Relaxed structures: PbTi2SnO6

A uniaxial stress strained PbTi2SnO6 along [100]. Positive strain is tensile. Indices refer to the conventional cell of the ordered crystal (Amm2). On the tetragonal axes of the simpler crystal in which Sn and Pb aren't told apart, [100] is of the type <100>. The atoms and the rest of the lattice relaxed, so that the only stress is the imposed one.

PbTi2SnO6 (Amm2), relaxed in HSE06 (VASP):
{"group": "Amm2", "cell": {"a": 3.798, "b": 7.568, "c": 9.457}, "sites": [["O", "2b", 0.5, 0, 0.1782], ["O", "2b", 0.5, 0, 0.6548], ["O", "4d", 0, 0.2384, 0.6672], ["O", "4e", 0.5, 0.2268, 0.9063], ["Pb", "2a", 0, 0, 0.9991], ["Sn", "2a", 0, 0, 0.5215], ["Ti", "4e", 0.5, 0.249, 0.2265]]}

PbTi2SnO6 (Amm2), relaxed in r2SCAN (VASP):
{"group": "Amm2", "cell": {"a": 3.828, "b": 7.627, "c": 9.167}, "sites": [["O", "2b", 0.5, 0, 0.1786], ["O", "2b", 0.5, 0, 0.6545], ["O", "4d", 0, 0.2376, 0.6676], ["O", "4e", 0.5, 0.2281, 0.913], ["Pb", "2a", 0, 0, 0.9932], ["Sn", "2a", 0, 0, 0.5168], ["Ti", "4e", 0.5, 0.2485, 0.2246]]}

PbTi2SnO6 (Amm2), -0.5% uniaxial strain along [100], relaxed in HSE06 (VASP):
{"group": "Amm2", "cell": {"a": 3.779, "b": 7.581, "c": 9.492}, "sites": [["O", "2b", 0.5, 0, 0.1787], ["O", "2b", 0.5, 0, 0.6554], ["O", "4d", 0, 0.2387, 0.6665], ["O", "4e", 0.5, 0.2268, 0.9059], ["Pb", "2a", 0, 0, 0.9992], ["Sn", "2a", 0, 0, 0.5218], ["Ti", "4e", 0.5, 0.2488, 0.2267]]}

PbTi2SnO6 (Amm2), -0.5% uniaxial strain along [100], relaxed in PBEsol (VASP):
{"group": "Amm2", "cell": {"a": 3.8, "b": 7.623, "c": 9.002}, "sites": [["O", "2b", 0.5, 0, 0.1783], ["O", "2b", 0.5, 0, 0.657], ["O", "4d", 0, 0.2395, 0.6675], ["O", "4e", 0.5, 0.2325, 0.9164], ["Pb", "2a", 0, 0, 0.9912], ["Sn", "2a", 0, 0, 0.5119], ["Ti", "4e", 0.5, 0.2483, 0.2237]]}

PbTi2SnO6 (Amm2), -0.5% uniaxial strain along [100], relaxed in r2SCAN (VASP):
{"group": "Amm2", "cell": {"a": 3.809, "b": 7.634, "c": 9.214}, "sites": [["O", "2b", 0.5, 0, 0.179], ["O", "2b", 0.5, 0, 0.6549], ["O", "4d", 0, 0.2379, 0.667], ["O", "4e", 0.5, 0.2279, 0.9124], ["Pb", "2a", 0, 0, 0.9935], ["Sn", "2a", 0, 0, 0.5172], ["Ti", "4e", 0.5, 0.2483, 0.225]]}

PbTi2SnO6 (Amm2), -1% uniaxial strain along [100], relaxed in HSE06 (VASP):
{"group": "Amm2", "cell": {"a": 3.76, "b": 7.594, "c": 9.523}, "sites": [["O", "2b", 0.5, 0, 0.1793], ["O", "2b", 0.5, 0, 0.656], ["O", "4d", 0, 0.239, 0.6659], ["O", "4e", 0.5, 0.2267, 0.9056], ["Pb", "2a", 0, 0, 0.9992], ["Sn", "2a", 0, 0, 0.522], ["Ti", "4e", 0.5, 0.2485, 0.227]]}

PbTi2SnO6 (Amm2), -1% uniaxial strain along [100], relaxed in PBEsol (VASP):
{"group": "Amm2", "cell": {"a": 3.78, "b": 7.627, "c": 9.059}, "sites": [["O", "2b", 0.5, 0, 0.1786], ["O", "2b", 0.5, 0, 0.6575], ["O", "4d", 0, 0.2398, 0.6667], ["O", "4e", 0.5, 0.2324, 0.9157], ["Pb", "2a", 0, 0, 0.9917], ["Sn", "2a", 0, 0, 0.5125], ["Ti", "4e", 0.5, 0.2481, 0.2242]]}

PbTi2SnO6 (Amm2), -1% uniaxial strain along [100], relaxed in r2SCAN (VASP):
{"group": "Amm2", "cell": {"a": 3.79, "b": 7.644, "c": 9.257}, "sites": [["O", "2b", 0.5, 0, 0.1794], ["O", "2b", 0.5, 0, 0.6555], ["O", "4d", 0, 0.2382, 0.6663], ["O", "4e", 0.5, 0.2279, 0.9119], ["Pb", "2a", 0, 0, 0.9937], ["Sn", "2a", 0, 0, 0.5176], ["Ti", "4e", 0.5, 0.2481, 0.2254]]}

PbTi2SnO6 (Amm2), -1.5% uniaxial strain along [100], relaxed in HSE06 (VASP):
{"group": "Amm2", "cell": {"a": 3.741, "b": 7.607, "c": 9.557}, "sites": [["O", "2b", 0.5, 0, 0.1799], ["O", "2b", 0.5, 0, 0.6566], ["O", "4d", 0, 0.2393, 0.6652], ["O", "4e", 0.5, 0.2265, 0.9052], ["Pb", "2a", 0, 0, 0.9993], ["Sn", "2a", 0, 0, 0.5223], ["Ti", "4e", 0.5, 0.2483, 0.2273]]}

PbTi2SnO6 (Amm2), -1.5% uniaxial strain along [100], relaxed in PBEsol (VASP):
{"group": "Amm2", "cell": {"a": 3.761, "b": 7.633, "c": 9.115}, "sites": [["O", "2b", 0.5, 0, 0.1789], ["O", "2b", 0.5, 0, 0.658], ["O", "4d", 0, 0.24, 0.666], ["O", "4e", 0.5, 0.2322, 0.915], ["Pb", "2a", 0, 0, 0.9922], ["Sn", "2a", 0, 0, 0.513], ["Ti", "4e", 0.5, 0.248, 0.2247]]}

PbTi2SnO6 (Amm2), -1.5% uniaxial strain along [100], relaxed in r2SCAN (VASP):
{"group": "Amm2", "cell": {"a": 3.771, "b": 7.654, "c": 9.299}, "sites": [["O", "2b", 0.5, 0, 0.1799], ["O", "2b", 0.5, 0, 0.6561], ["O", "4d", 0, 0.2385, 0.6656], ["O", "4e", 0.5, 0.2278, 0.9114], ["Pb", "2a", 0, 0, 0.994], ["Sn", "2a", 0, 0, 0.518], ["Ti", "4e", 0.5, 0.2479, 0.2258]]}

PbTi2SnO6 (Amm2), -1.5% uniaxial strain along [100], other dimensions held, relaxed in HSE06 (VASP):
{"group": "Amm2", "cell": {"a": 3.741, "b": 7.569, "c": 9.457}, "sites": [["O", "2b", 0.5, 0, 0.1794], ["O", "2b", 0.5, 0, 0.6562], ["O", "4d", 0, 0.239, 0.6657], ["O", "4e", 0.5, 0.2276, 0.9074], ["Pb", "2a", 0, 0, 0.9974], ["Sn", "2a", 0, 0, 0.52], ["Ti", "4e", 0.5, 0.2484, 0.2271]]}

PbTi2SnO6 (Amm2), -1.5% uniaxial strain along [100], other dimensions held, relaxed in PBEsol (VASP):
{"group": "Amm2", "cell": {"a": 3.761, "b": 7.62, "c": 8.941}, "sites": [["O", "2b", 0.5, 0, 0.1785], ["O", "2b", 0.5, 0, 0.6586], ["O", "4d", 0, 0.2399, 0.6666], ["O", "4e", 0.5, 0.2341, 0.9184], ["Pb", "2a", 0, 0, 0.9889], ["Sn", "2a", 0, 0, 0.5099], ["Ti", "4e", 0.5, 0.2478, 0.2238]]}

PbTi2SnO6 (Amm2), -1.5% uniaxial strain along [100], other dimensions held, relaxed in r2SCAN (VASP):
{"group": "Amm2", "cell": {"a": 3.771, "b": 7.627, "c": 9.166}, "sites": [["O", "2b", 0.5, 0, 0.1792], ["O", "2b", 0.5, 0, 0.6562], ["O", "4d", 0, 0.2383, 0.6662], ["O", "4e", 0.5, 0.2294, 0.9141], ["Pb", "2a", 0, 0, 0.9916], ["Sn", "2a", 0, 0, 0.5154], ["Ti", "4e", 0.5, 0.2478, 0.2253]]}
